Relaxed structures from a DFT study of these cases:
- a single Rh adatom on Ti(0001)
- a 2-atom Rh cluster on Ti(0001)
- a 3-atom Rh cluster on Ti(0001)
- a 4-atom Rh cluster on Ti(0001)
- a 5-atom Rh cluster on Ti(0001)
- a 6-atom Rh cluster on Ti(0001)

They can include metastable forms and reference structures, such as a clean host or a free molecule. Learned potentials proposed many of the starting structures, and made any amorphous part.

A slab (Rh4Ti64, net moment 11 μB), relaxed in PBEsol with the first 32 atoms held:
68
Lattice="11.6044 0 0 5.8022 10.0497 0 0 0 25.1666" pbc="T T F"
Ti 0 0 1.982
Ti 2.901 0 1.982
Ti 5.802 0 1.982
Ti 8.703 0 1.982
Ti 1.45 2.512 1.982
Ti 4.352 2.512 1.982
Ti 7.253 2.512 1.982
Ti 10.154 2.512 1.982
Ti 2.901 5.025 1.982
Ti 5.802 5.025 1.982
Ti 8.703 5.025 1.982
Ti 11.604 5.025 1.982
Ti 4.352 7.537 1.982
Ti 7.253 7.537 1.982
Ti 10.154 7.537 1.982
Ti 13.055 7.537 1.982
Ti 2.901 1.675 4.273
Ti 5.802 1.675 4.273
Ti 8.703 1.675 4.273
Ti 11.604 1.675 4.273
Ti 4.352 4.187 4.273
Ti 7.253 4.187 4.273
Ti 10.154 4.187 4.273
Ti 13.055 4.187 4.273
Ti 5.802 6.7 4.273
Ti 8.703 6.7 4.273
Ti 11.604 6.7 4.273
Ti 14.506 6.7 4.273
Ti 7.253 9.212 4.273
Ti 10.154 9.212 4.273
Ti 13.055 9.212 4.273
Ti 15.956 9.212 4.273
Ti 0.092 0.011 6.526
Ti 8.715 0.104 6.544
Ti 5.638 0.04 6.641
Ti 4.401 2.545 6.635
Ti 1.55 2.585 6.623
Ti 11.597 4.873 6.611
Ti 8.748 5.016 6.61
Ti 4.306 7.361 6.62
Ti 13.157 7.537 6.556
Ti 10.165 7.611 6.577
Ti 10.046 2.507 6.65
Ti 5.908 5.024 6.69
Ti 14.416 5.08 6.737
Ti 7.104 7.625 6.703
Ti 7.276 2.428 6.807
Ti 8.667 9.971 6.765
Ti 15.993 9.145 8.596
Ti 11.65 1.691 8.661
Ti 11.6 6.634 8.663
Ti 8.657 6.726 8.706
Ti 13.01 9.268 8.656
Ti 2.972 1.696 8.8
Ti 4.36 4.215 8.77
Ti 5.733 1.649 8.884
Ti 7.351 4.201 8.881
Ti 10.12 4.189 8.882
Ti 13.036 4.175 8.914
Ti 5.703 6.653 8.895
Ti 8.815 1.516 9.036
Ti 14.41 6.821 9.027
Ti 10.17 9.086 9.014
Ti 7.1 9.329 8.974
Rh 10.825 0.483 10.446
Rh 9.973 6.023 10.439
Rh 11.884 8.057 10.484
Rh 14.458 8.902 10.469

A slab (Rh4Ti64, net moment 11.5 μB), relaxed in PBEsol with the first 32 atoms held:
68
Lattice="11.6044 0 0 5.8022 10.0497 0 0 0 25.1666" pbc="T T F"
Ti 0 0 1.982
Ti 2.901 0 1.982
Ti 5.802 0 1.982
Ti 8.703 0 1.982
Ti 1.45 2.512 1.982
Ti 4.352 2.512 1.982
Ti 7.253 2.512 1.982
Ti 10.154 2.512 1.982
Ti 2.901 5.025 1.982
Ti 5.802 5.025 1.982
Ti 8.703 5.025 1.982
Ti 11.604 5.025 1.982
Ti 4.352 7.537 1.982
Ti 7.253 7.537 1.982
Ti 10.154 7.537 1.982
Ti 13.055 7.537 1.982
Ti 2.901 1.675 4.273
Ti 5.802 1.675 4.273
Ti 8.703 1.675 4.273
Ti 11.604 1.675 4.273
Ti 4.352 4.187 4.273
Ti 7.253 4.187 4.273
Ti 10.154 4.187 4.273
Ti 13.055 4.187 4.273
Ti 5.802 6.7 4.273
Ti 8.703 6.7 4.273
Ti 11.604 6.7 4.273
Ti 14.506 6.7 4.273
Ti 7.253 9.212 4.273
Ti 10.154 9.212 4.273
Ti 13.055 9.212 4.273
Ti 15.956 9.212 4.273
Ti 5.885 9.949 6.52
Ti 5.723 0.049 6.586
Ti 8.762 0.11 6.561
Ti 10.06 2.53 6.58
Ti 1.568 2.615 6.57
Ti 5.837 4.983 6.632
Ti 11.62 4.966 6.618
Ti 4.3 7.422 6.613
Ti 10.169 7.527 6.641
Ti 13.12 7.509 6.603
Ti 2.792 0.048 6.731
Ti 4.398 2.496 6.677
Ti 8.671 5.114 6.686
Ti 14.498 5.081 6.73
Ti 7.295 7.601 6.747
Ti 7.311 2.434 6.816
Ti 11.67 1.661 8.576
Ti 15.988 9.148 8.653
Ti 13.039 9.283 8.676
Ti 10.133 4.143 8.784
Ti 4.4 4.196 8.802
Ti 5.798 6.652 8.795
Ti 11.621 6.703 8.806
Ti 10.149 9.221 8.812
Ti 5.778 1.617 8.907
Ti 2.896 1.759 8.861
Ti 7.248 4.211 8.85
Ti 13.019 4.16 8.893
Ti 8.75 6.778 8.917
Ti 14.451 6.81 9.01
Ti 7.126 9.262 8.983
Ti 8.89 1.581 9.058
Rh 11.449 3.183 10.447
Rh 10.785 0.494 10.468
Rh 11.644 8.351 10.455
Rh 14.454 8.782 10.487

A slab (Rh4Ti64, net moment 11.6 μB), relaxed in r2SCAN+rVV10 with the first 32 atoms held:
68
Lattice="11.712 0 0 5.856 10.1429 0 0 0 25.4" pbc="T T F"
Ti 0 0 2
Ti 2.928 0 2
Ti 5.856 0 2
Ti 8.784 0 2
Ti 1.464 2.535 2
Ti 4.392 2.535 2
Ti 7.32 2.535 2
Ti 10.248 2.535 2
Ti 2.928 5.072 2
Ti 5.856 5.072 2
Ti 8.784 5.072 2
Ti 11.712 5.072 2
Ti 4.392 7.607 2
Ti 7.32 7.607 2
Ti 10.248 7.607 2
Ti 13.176 7.607 2
Ti 2.928 1.691 4.313
Ti 5.856 1.691 4.313
Ti 8.784 1.691 4.313
Ti 11.712 1.691 4.313
Ti 4.392 4.226 4.313
Ti 7.32 4.226 4.313
Ti 10.248 4.226 4.313
Ti 13.176 4.226 4.313
Ti 5.856 6.762 4.313
Ti 8.784 6.762 4.313
Ti 11.712 6.762 4.313
Ti 14.64 6.762 4.313
Ti 7.32 9.297 4.313
Ti 10.248 9.297 4.313
Ti 13.176 9.297 4.313
Ti 16.104 9.297 4.313
Ti 0.078 0.011 6.623
Ti 8.795 0.086 6.637
Ti 13.262 7.599 6.648
Ti 5.699 0.013 6.745
Ti 1.555 2.59 6.734
Ti 11.691 4.937 6.706
Ti 8.82 5.063 6.709
Ti 4.343 7.463 6.739
Ti 10.25 7.666 6.666
Ti 10.149 2.532 6.776
Ti 4.434 2.566 6.771
Ti 5.937 5.069 6.807
Ti 14.572 5.132 6.848
Ti 7.188 7.681 6.805
Ti 7.349 2.444 6.886
Ti 8.757 10.063 6.867
Ti 16.139 9.255 8.73
Ti 11.754 1.705 8.799
Ti 11.709 6.713 8.771
Ti 8.754 6.776 8.829
Ti 13.144 9.341 8.772
Ti 2.997 1.673 8.95
Ti 4.384 4.277 8.944
Ti 5.843 1.632 9.032
Ti 7.416 4.209 9.004
Ti 10.235 4.238 9.007
Ti 13.133 4.25 9.032
Ti 5.766 6.749 9.035
Ti 10.278 9.142 9.134
Ti 7.191 9.395 9.103
Ti 8.902 1.524 9.166
Ti 14.529 6.914 9.162
Rh 10.999 0.448 10.586
Rh 10.101 6.104 10.565
Rh 12.031 8.131 10.61
Rh 14.598 9.047 10.601

A slab (Rh4Ti64, net moment 13.2 μB), relaxed in RPBE with the first 32 atoms held:
68
Lattice="11.8676 0 0 5.9338 10.2777 0 0 0 25.7376" pbc="T T F"
Ti 0 0 2.027
Ti 2.967 0 2.027
Ti 5.934 0 2.027
Ti 8.9 0 2.027
Ti 1.483 2.569 2.027
Ti 4.451 2.569 2.027
Ti 7.418 2.569 2.027
Ti 10.384 2.569 2.027
Ti 2.967 5.139 2.027
Ti 5.934 5.139 2.027
Ti 8.9 5.139 2.027
Ti 11.867 5.139 2.027
Ti 4.451 7.708 2.027
Ti 7.418 7.708 2.027
Ti 10.384 7.708 2.027
Ti 13.351 7.708 2.027
Ti 2.967 1.713 4.37
Ti 5.934 1.713 4.37
Ti 8.9 1.713 4.37
Ti 11.867 1.713 4.37
Ti 4.451 4.282 4.37
Ti 7.418 4.282 4.37
Ti 10.384 4.282 4.37
Ti 13.351 4.282 4.37
Ti 5.934 6.852 4.37
Ti 8.9 6.852 4.37
Ti 11.867 6.852 4.37
Ti 14.835 6.852 4.37
Ti 7.418 9.421 4.37
Ti 10.384 9.421 4.37
Ti 13.351 9.421 4.37
Ti 16.318 9.421 4.37
Ti 0.078 0.001 6.692
Ti 8.912 0.096 6.715
Ti 13.432 7.695 6.736
Ti 5.801 0.027 6.793
Ti 1.563 2.64 6.795
Ti 4.484 2.583 6.82
Ti 10.294 2.563 6.809
Ti 11.871 5.037 6.773
Ti 8.921 5.144 6.771
Ti 4.404 7.558 6.782
Ti 10.396 7.765 6.753
Ti 6.023 5.12 6.859
Ti 14.777 5.187 6.896
Ti 7.302 7.791 6.869
Ti 8.86 10.219 6.915
Ti 7.458 2.507 6.965
Ti 16.343 9.36 8.834
Ti 11.906 1.708 8.884
Ti 11.849 6.814 8.941
Ti 8.88 6.873 8.949
Ti 13.32 9.463 8.896
Ti 3.018 1.735 9.028
Ti 4.466 4.305 9
Ti 10.364 4.296 9.047
Ti 5.894 1.686 9.081
Ti 7.531 4.304 9.097
Ti 13.327 4.284 9.095
Ti 5.855 6.814 9.077
Ti 9.033 1.552 9.227
Ti 14.76 6.973 9.215
Ti 10.415 9.34 9.172
Ti 7.269 9.533 9.164
Rh 11.139 0.433 10.711
Rh 10.188 6.052 10.711
Rh 14.789 9.054 10.735
Rh 12.053 8.332 10.755

A slab (Rh5Ti64, net moment 11.1 μB), relaxed in PBEsol with the first 32 atoms held:
69
Lattice="11.6044 0 0 5.8022 10.0497 0 0 0 25.1666" pbc="T T F"
Ti 0 0 1.982
Ti 2.901 0 1.982
Ti 5.802 0 1.982
Ti 8.703 0 1.982
Ti 1.45 2.512 1.982
Ti 4.352 2.512 1.982
Ti 7.253 2.512 1.982
Ti 10.154 2.512 1.982
Ti 2.901 5.025 1.982
Ti 5.802 5.025 1.982
Ti 8.703 5.025 1.982
Ti 11.604 5.025 1.982
Ti 4.352 7.537 1.982
Ti 7.253 7.537 1.982
Ti 10.154 7.537 1.982
Ti 13.055 7.537 1.982
Ti 2.901 1.675 4.273
Ti 5.802 1.675 4.273
Ti 8.703 1.675 4.273
Ti 11.604 1.675 4.273
Ti 4.352 4.187 4.273
Ti 7.253 4.187 4.273
Ti 10.154 4.187 4.273
Ti 13.055 4.187 4.273
Ti 5.802 6.7 4.273
Ti 8.703 6.7 4.273
Ti 11.604 6.7 4.273
Ti 14.506 6.7 4.273
Ti 7.253 9.212 4.273
Ti 10.154 9.212 4.273
Ti 13.055 9.212 4.273
Ti 15.956 9.212 4.273
Ti 10.035 7.51 6.549
Ti 11.69 9.953 6.52
Ti 11.539 0.033 6.584
Ti 2.946 0.137 6.556
Ti 4.268 2.517 6.591
Ti 7.383 2.612 6.592
Ti 11.615 4.899 6.605
Ti 5.826 4.982 6.621
Ti 7.292 7.468 6.639
Ti 8.62 0.09 6.742
Ti 10.181 2.488 6.653
Ti 14.401 5.14 6.706
Ti 4.376 7.481 6.672
Ti 13.162 7.646 6.654
Ti 1.52 2.458 6.793
Ti 8.752 5.099 6.775
Ti 5.87 1.696 8.608
Ti 11.601 6.675 8.618
Ti 4.306 4.192 8.748
Ti 10.186 9.211 8.657
Ti 7.258 9.272 8.678
Ti 10.202 4.142 8.848
Ti 15.97 9.204 8.819
Ti 11.59 1.624 8.872
Ti 8.711 1.791 8.886
Ti 7.21 4.199 8.908
Ti 13.029 4.178 8.896
Ti 5.821 6.699 8.877
Ti 14.47 6.818 8.963
Ti 12.956 9.227 9.007
Ti 3.076 1.63 9.097
Ti 8.729 6.845 9.07
Rh 4.943 0.657 10.514
Rh 5.569 3.312 10.453
Rh 11.388 7.995 10.469
Rh 5.88 8.405 10.482
Rh 8.666 8.816 10.534

A slab (Rh5Ti64, net moment 11 μB), relaxed in PBEsol with the first 32 atoms held:
69
Lattice="11.6044 0 0 5.8022 10.0497 0 0 0 25.1666" pbc="T T F"
Ti 0 0 1.982
Ti 2.901 0 1.982
Ti 5.802 0 1.982
Ti 8.703 0 1.982
Ti 1.45 2.512 1.982
Ti 4.352 2.512 1.982
Ti 7.253 2.512 1.982
Ti 10.154 2.512 1.982
Ti 2.901 5.025 1.982
Ti 5.802 5.025 1.982
Ti 8.703 5.025 1.982
Ti 11.604 5.025 1.982
Ti 4.352 7.537 1.982
Ti 7.253 7.537 1.982
Ti 10.154 7.537 1.982
Ti 13.055 7.537 1.982
Ti 2.901 1.675 4.273
Ti 5.802 1.675 4.273
Ti 8.703 1.675 4.273
Ti 11.604 1.675 4.273
Ti 4.352 4.187 4.273
Ti 7.253 4.187 4.273
Ti 10.154 4.187 4.273
Ti 13.055 4.187 4.273
Ti 5.802 6.7 4.273
Ti 8.703 6.7 4.273
Ti 11.604 6.7 4.273
Ti 14.506 6.7 4.273
Ti 7.253 9.212 4.273
Ti 10.154 9.212 4.273
Ti 13.055 9.212 4.273
Ti 15.956 9.212 4.273
Ti 2.872 4.901 6.529
Ti 4.467 7.49 6.54
Ti 14.425 9.959 6.537
Ti 2.952 0.005 6.622
Ti 11.611 0.127 6.579
Ti 4.366 2.43 6.622
Ti 10.242 2.501 6.614
Ti 7.134 2.593 6.609
Ti 8.73 4.995 6.639
Ti 12.904 7.677 6.616
Ti 5.864 0.069 6.721
Ti 5.822 5.103 6.682
Ti 11.756 5.115 6.721
Ti 7.197 7.435 6.716
Ti 10.056 7.48 6.736
Ti 13.003 2.51 6.803
Ti 14.41 6.693 8.557
Ti 8.669 1.71 8.653
Ti 4.342 4.145 8.716
Ti 7.236 9.204 8.716
Ti 15.943 9.202 8.655
Ti 2.936 1.627 8.848
Ti 10.222 4.2 8.777
Ti 10.186 9.213 8.81
Ti 5.812 1.724 8.908
Ti 7.3 4.219 8.869
Ti 8.604 6.635 8.945
Ti 11.614 6.804 8.915
Ti 13.205 4.216 8.974
Ti 13.13 9.25 9.024
Ti 11.502 1.611 9.078
Ti 5.599 6.728 9.172
Rh 9.689 0.713 10.527
Rh 8.898 3.367 10.464
Rh 3.551 5.45 10.456
Rh 14.735 8.119 10.476
Rh 5.892 8.765 10.525

A slab (Rh5Ti64, net moment 13.5 μB), relaxed in r2SCAN+rVV10 with the first 32 atoms held:
69
Lattice="11.712 0 0 5.856 10.1429 0 0 0 25.4" pbc="T T F"
Ti 0 0 2
Ti 2.928 0 2
Ti 5.856 0 2
Ti 8.784 0 2
Ti 1.464 2.535 2
Ti 4.392 2.535 2
Ti 7.32 2.535 2
Ti 10.248 2.535 2
Ti 2.928 5.072 2
Ti 5.856 5.072 2
Ti 8.784 5.072 2
Ti 11.712 5.072 2
Ti 4.392 7.607 2
Ti 7.32 7.607 2
Ti 10.248 7.607 2
Ti 13.176 7.607 2
Ti 2.928 1.691 4.313
Ti 5.856 1.691 4.313
Ti 8.784 1.691 4.313
Ti 11.712 1.691 4.313
Ti 4.392 4.226 4.313
Ti 7.32 4.226 4.313
Ti 10.248 4.226 4.313
Ti 13.176 4.226 4.313
Ti 5.856 6.762 4.313
Ti 8.784 6.762 4.313
Ti 11.712 6.762 4.313
Ti 14.64 6.762 4.313
Ti 7.32 9.297 4.313
Ti 10.248 9.297 4.313
Ti 13.176 9.297 4.313
Ti 16.104 9.297 4.313
Ti 11.781 10.047 6.634
Ti 11.652 0.019 6.688
Ti 2.96 0.117 6.67
Ti 4.307 2.532 6.696
Ti 7.419 2.614 6.705
Ti 5.871 5.028 6.707
Ti 11.722 4.974 6.718
Ti 7.357 7.555 6.726
Ti 10.138 7.576 6.659
Ti 10.27 2.518 6.819
Ti 14.56 5.167 6.789
Ti 4.406 7.56 6.756
Ti 13.259 7.698 6.76
Ti 8.702 0.05 6.853
Ti 1.52 2.485 6.889
Ti 8.8 5.135 6.859
Ti 5.894 1.696 8.747
Ti 11.695 6.765 8.77
Ti 7.327 9.326 8.817
Ti 10.259 9.289 8.796
Ti 4.368 4.225 8.871
Ti 16.13 9.279 8.941
Ti 11.732 1.612 9.02
Ti 8.759 1.76 9.037
Ti 7.26 4.227 9.019
Ti 10.263 4.234 8.989
Ti 13.176 4.213 9.016
Ti 5.87 6.755 8.963
Ti 14.618 6.846 9.077
Ti 13.058 9.313 9.142
Ti 3.078 1.616 9.22
Ti 8.807 6.887 9.181
Rh 4.969 0.661 10.649
Rh 5.618 3.337 10.588
Rh 11.471 8.075 10.619
Rh 5.92 8.435 10.608
Rh 8.731 8.882 10.67

A slab (Rh5Ti64, net moment 15.2 μB), relaxed in RPBE with the first 32 atoms held:
69
Lattice="11.8676 0 0 5.9338 10.2777 0 0 0 25.7376" pbc="T T F"
Ti 0 0 2.027
Ti 2.967 0 2.027
Ti 5.934 0 2.027
Ti 8.9 0 2.027
Ti 1.483 2.569 2.027
Ti 4.451 2.569 2.027
Ti 7.418 2.569 2.027
Ti 10.384 2.569 2.027
Ti 2.967 5.139 2.027
Ti 5.934 5.139 2.027
Ti 8.9 5.139 2.027
Ti 11.867 5.139 2.027
Ti 4.451 7.708 2.027
Ti 7.418 7.708 2.027
Ti 10.384 7.708 2.027
Ti 13.351 7.708 2.027
Ti 2.967 1.713 4.37
Ti 5.934 1.713 4.37
Ti 8.9 1.713 4.37
Ti 11.867 1.713 4.37
Ti 4.451 4.282 4.37
Ti 7.418 4.282 4.37
Ti 10.384 4.282 4.37
Ti 13.351 4.282 4.37
Ti 5.934 6.852 4.37
Ti 8.9 6.852 4.37
Ti 11.867 6.852 4.37
Ti 14.835 6.852 4.37
Ti 7.418 9.421 4.37
Ti 10.384 9.421 4.37
Ti 13.351 9.421 4.37
Ti 16.318 9.421 4.37
Ti 2.991 0.112 6.747
Ti 10.28 7.688 6.73
Ti 11.929 10.193 6.709
Ti 11.828 0.028 6.762
Ti 10.389 2.544 6.824
Ti 4.378 2.562 6.763
Ti 7.512 2.636 6.763
Ti 11.874 5.024 6.78
Ti 5.95 5.109 6.782
Ti 4.469 7.656 6.828
Ti 7.448 7.655 6.805
Ti 13.448 7.799 6.808
Ti 8.821 0.068 6.894
Ti 1.551 2.537 6.936
Ti 8.938 5.199 6.917
Ti 14.743 5.241 6.866
Ti 5.972 1.727 8.88
Ti 11.871 6.839 8.854
Ti 10.403 9.416 8.944
Ti 10.43 4.232 9.049
Ti 4.424 4.282 8.971
Ti 7.411 9.443 8.959
Ti 16.335 9.412 9.019
Ti 11.852 1.68 9.059
Ti 8.902 1.812 9.081
Ti 7.37 4.272 9.094
Ti 13.333 4.279 9.094
Ti 5.942 6.845 9.088
Ti 14.818 6.961 9.149
Ti 8.932 6.964 9.229
Ti 13.252 9.428 9.178
Ti 3.106 1.665 9.268
Rh 5.735 3.439 10.721
Rh 11.734 8.203 10.733
Rh 4.919 0.727 10.791
Rh 5.916 8.558 10.753
Rh 8.839 8.857 10.808

A slab (Rh6Ti64, net moment 11 μB), relaxed in PBEsol with the first 32 atoms held:
70
Lattice="11.6044 0 0 5.8022 10.0497 0 0 0 25.1666" pbc="T T F"
Ti 0 0 1.982
Ti 2.901 0 1.982
Ti 5.802 0 1.982
Ti 8.703 0 1.982
Ti 1.45 2.512 1.982
Ti 4.352 2.512 1.982
Ti 7.253 2.512 1.982
Ti 10.154 2.512 1.982
Ti 2.901 5.025 1.982
Ti 5.802 5.025 1.982
Ti 8.703 5.025 1.982
Ti 11.604 5.025 1.982
Ti 4.352 7.537 1.982
Ti 7.253 7.537 1.982
Ti 10.154 7.537 1.982
Ti 13.055 7.537 1.982
Ti 2.901 1.675 4.273
Ti 5.802 1.675 4.273
Ti 8.703 1.675 4.273
Ti 11.604 1.675 4.273
Ti 4.352 4.187 4.273
Ti 7.253 4.187 4.273
Ti 10.154 4.187 4.273
Ti 13.055 4.187 4.273
Ti 5.802 6.7 4.273
Ti 8.703 6.7 4.273
Ti 11.604 6.7 4.273
Ti 14.506 6.7 4.273
Ti 7.253 9.212 4.273
Ti 10.154 9.212 4.273
Ti 13.055 9.212 4.273
Ti 15.956 9.212 4.273
Ti 2.826 0.135 6.538
Ti 7.408 7.537 6.537
Ti 5.726 9.918 6.536
Ti 5.926 0.043 6.573
Ti 1.57 2.556 6.64
Ti 10.058 2.596 6.572
Ti 5.78 4.898 6.574
Ti 11.648 4.988 6.643
Ti 14.517 5.081 6.644
Ti 10.133 7.416 6.638
Ti 13.003 7.52 6.644
Ti 15.864 7.618 6.64
Ti 7.257 2.514 6.708
Ti 8.832 0.076 6.79
Ti 4.355 2.365 6.789
Ti 8.576 5.098 6.789
Ti 11.538 1.66 8.605
Ti 5.851 6.65 8.607
Ti 10.175 9.279 8.606
Ti 7.253 9.213 8.65
Ti 4.342 4.179 8.833
Ti 10.152 4.201 8.831
Ti 13.068 9.208 8.833
Ti 5.882 1.563 8.918
Ti 8.765 1.8 8.921
Ti 7.117 4.178 8.92
Ti 13.058 4.163 8.892
Ti 11.583 6.711 8.891
Ti 14.527 6.715 8.892
Ti 2.753 1.591 9.099
Ti 8.707 6.87 9.096
Ti 16.104 9.126 9.098
Rh 0.923 0.676 10.521
Rh 11.568 3.249 10.473
Rh 4.459 5.885 10.474
Rh 6.206 8.003 10.522
Rh 11.532 8.454 10.473
Rh 8.825 8.912 10.521

A slab (Rh6Ti64, net moment 11.2 μB), relaxed in PBEsol with the first 32 atoms held:
70
Lattice="11.6044 0 0 5.8022 10.0497 0 0 0 25.1666" pbc="T T F"
Ti 0 0 1.982
Ti 2.901 0 1.982
Ti 5.802 0 1.982
Ti 8.703 0 1.982
Ti 1.45 2.512 1.982
Ti 4.352 2.512 1.982
Ti 7.253 2.512 1.982
Ti 10.154 2.512 1.982
Ti 2.901 5.025 1.982
Ti 5.802 5.025 1.982
Ti 8.703 5.025 1.982
Ti 11.604 5.025 1.982
Ti 4.352 7.537 1.982
Ti 7.253 7.537 1.982
Ti 10.154 7.537 1.982
Ti 13.055 7.537 1.982
Ti 2.901 1.675 4.273
Ti 5.802 1.675 4.273
Ti 8.703 1.675 4.273
Ti 11.604 1.675 4.273
Ti 4.352 4.187 4.273
Ti 7.253 4.187 4.273
Ti 10.154 4.187 4.273
Ti 13.055 4.187 4.273
Ti 5.802 6.7 4.273
Ti 8.703 6.7 4.273
Ti 11.604 6.7 4.273
Ti 14.506 6.7 4.273
Ti 7.253 9.212 4.273
Ti 10.154 9.212 4.273
Ti 13.055 9.212 4.273
Ti 15.956 9.212 4.273
Ti 10.167 2.633 6.549
Ti 12.956 7.465 6.541
Ti 2.902 0.028 6.625
Ti 5.734 0.074 6.62
Ti 1.51 2.53 6.608
Ti 7.163 2.528 6.624
Ti 2.921 4.954 6.605
Ti 5.776 5.011 6.627
Ti 7.348 7.481 6.598
Ti 15.978 7.632 6.608
Ti 14.587 10.006 6.578
Ti 17.332 9.991 6.613
Ti 4.371 2.508 6.7
Ti 8.704 4.993 6.775
Ti 11.602 5.032 6.795
Ti 10.186 7.559 6.781
Ti 8.705 1.704 8.684
Ti 11.609 1.681 8.706
Ti 14.501 6.691 8.686
Ti 13.022 9.198 8.666
Ti 5.803 6.73 8.783
Ti 7.228 9.202 8.779
Ti 2.866 1.643 8.872
Ti 5.866 1.641 8.936
Ti 10.162 4.106 8.949
Ti 4.366 4.242 8.882
Ti 7.188 4.178 8.908
Ti 13.121 4.154 8.91
Ti 8.698 6.705 8.906
Ti 10.127 9.282 8.917
Ti 11.686 6.744 8.959
Ti 15.878 9.245 9.513
Rh 7.514 0.669 10.476
Rh 1.304 0.809 10.496
Rh 4.285 6.033 10.493
Rh 13.843 7.984 10.547
Rh 10.17 1.513 10.57
Rh 6.062 8.232 10.66

A slab (Rh6Ti64, net moment 15.5 μB), relaxed in r2SCAN+rVV10 with the first 32 atoms held:
70
Lattice="11.712 0 0 5.856 10.1429 0 0 0 25.4" pbc="T T F"
Ti 0 0 2
Ti 2.928 0 2
Ti 5.856 0 2
Ti 8.784 0 2
Ti 1.464 2.535 2
Ti 4.392 2.535 2
Ti 7.32 2.535 2
Ti 10.248 2.535 2
Ti 2.928 5.072 2
Ti 5.856 5.072 2
Ti 8.784 5.072 2
Ti 11.712 5.072 2
Ti 4.392 7.607 2
Ti 7.32 7.607 2
Ti 10.248 7.607 2
Ti 13.176 7.607 2
Ti 2.928 1.691 4.313
Ti 5.856 1.691 4.313
Ti 8.784 1.691 4.313
Ti 11.712 1.691 4.313
Ti 4.392 4.226 4.313
Ti 7.32 4.226 4.313
Ti 10.248 4.226 4.313
Ti 13.176 4.226 4.313
Ti 5.856 6.762 4.313
Ti 8.784 6.762 4.313
Ti 11.712 6.762 4.313
Ti 14.64 6.762 4.313
Ti 7.32 9.297 4.313
Ti 10.248 9.297 4.313
Ti 13.176 9.297 4.313
Ti 16.104 9.297 4.313
Ti 2.877 0.124 6.649
Ti 7.453 7.589 6.648
Ti 17.485 10.036 6.649
Ti 5.95 0.039 6.689
Ti 1.549 2.549 6.724
Ti 10.166 2.598 6.689
Ti 5.842 4.969 6.689
Ti 11.74 5.027 6.731
Ti 14.664 5.117 6.731
Ti 10.217 7.526 6.724
Ti 13.124 7.605 6.731
Ti 16.049 7.673 6.723
Ti 7.32 2.535 6.841
Ti 8.871 0.012 6.885
Ti 4.36 2.453 6.886
Ti 8.728 5.14 6.885
Ti 11.671 1.672 8.763
Ti 5.891 6.736 8.763
Ti 7.32 9.297 8.775
Ti 10.252 9.341 8.763
Ti 5.87 1.616 9.033
Ti 8.841 1.739 9.033
Ti 10.285 4.21 8.983
Ti 13.198 4.21 8.964
Ti 4.386 4.266 8.984
Ti 7.248 4.251 9.033
Ti 11.688 6.75 8.963
Ti 14.642 6.788 8.963
Ti 13.143 9.272 8.983
Ti 2.792 1.615 9.216
Ti 8.787 6.917 9.215
Ti 16.237 9.217 9.216
Rh 11.801 3.311 10.611
Rh 4.406 6.03 10.611
Rh 11.606 8.41 10.612
Rh 0.958 0.681 10.659
Rh 6.253 8.095 10.659
Rh 8.895 8.973 10.659

A slab (Rh6Ti64, net moment 17 μB), relaxed in RPBE with the first 32 atoms held:
70
Lattice="11.8676 0 0 5.9338 10.2777 0 0 0 25.7376" pbc="T T F"
Ti 0 0 2.027
Ti 2.967 0 2.027
Ti 5.934 0 2.027
Ti 8.9 0 2.027
Ti 1.483 2.569 2.027
Ti 4.451 2.569 2.027
Ti 7.418 2.569 2.027
Ti 10.384 2.569 2.027
Ti 2.967 5.139 2.027
Ti 5.934 5.139 2.027
Ti 8.9 5.139 2.027
Ti 11.867 5.139 2.027
Ti 4.451 7.708 2.027
Ti 7.418 7.708 2.027
Ti 10.384 7.708 2.027
Ti 13.351 7.708 2.027
Ti 2.967 1.713 4.37
Ti 5.934 1.713 4.37
Ti 8.9 1.713 4.37
Ti 11.867 1.713 4.37
Ti 4.451 4.282 4.37
Ti 7.418 4.282 4.37
Ti 10.384 4.282 4.37
Ti 13.351 4.282 4.37
Ti 5.934 6.852 4.37
Ti 8.9 6.852 4.37
Ti 11.867 6.852 4.37
Ti 14.835 6.852 4.37
Ti 7.418 9.421 4.37
Ti 10.384 9.421 4.37
Ti 13.351 9.421 4.37
Ti 16.318 9.421 4.37
Ti 2.913 0.117 6.721
Ti 5.922 5.04 6.75
Ti 7.544 7.701 6.717
Ti 17.73 10.174 6.719
Ti 6.026 0.038 6.75
Ti 1.578 2.597 6.798
Ti 10.306 2.631 6.75
Ti 11.908 5.107 6.8
Ti 14.849 5.187 6.803
Ti 10.362 7.615 6.799
Ti 13.305 7.695 6.802
Ti 16.248 7.777 6.799
Ti 9.002 0.046 6.936
Ti 4.441 2.46 6.936
Ti 7.418 2.569 6.859
Ti 8.812 5.203 6.936
Ti 11.823 1.709 8.877
Ti 5.962 6.815 8.876
Ti 7.418 9.422 8.909
Ti 10.403 9.464 8.877
Ti 4.444 4.302 9.041
Ti 10.407 4.281 9.039
Ti 13.338 9.404 9.04
Ti 6.015 1.626 9.092
Ti 8.936 1.826 9.091
Ti 7.305 4.255 9.091
Ti 13.356 4.267 9.089
Ti 11.852 6.858 9.089
Ti 14.849 6.863 9.089
Ti 2.839 1.635 9.26
Ti 8.897 7.003 9.257
Ti 16.453 9.349 9.261
Rh 11.86 3.392 10.744
Rh 4.488 6.005 10.744
Rh 11.841 8.593 10.745
Rh 1.059 0.751 10.787
Rh 6.241 8.248 10.788
Rh 9.021 8.985 10.789
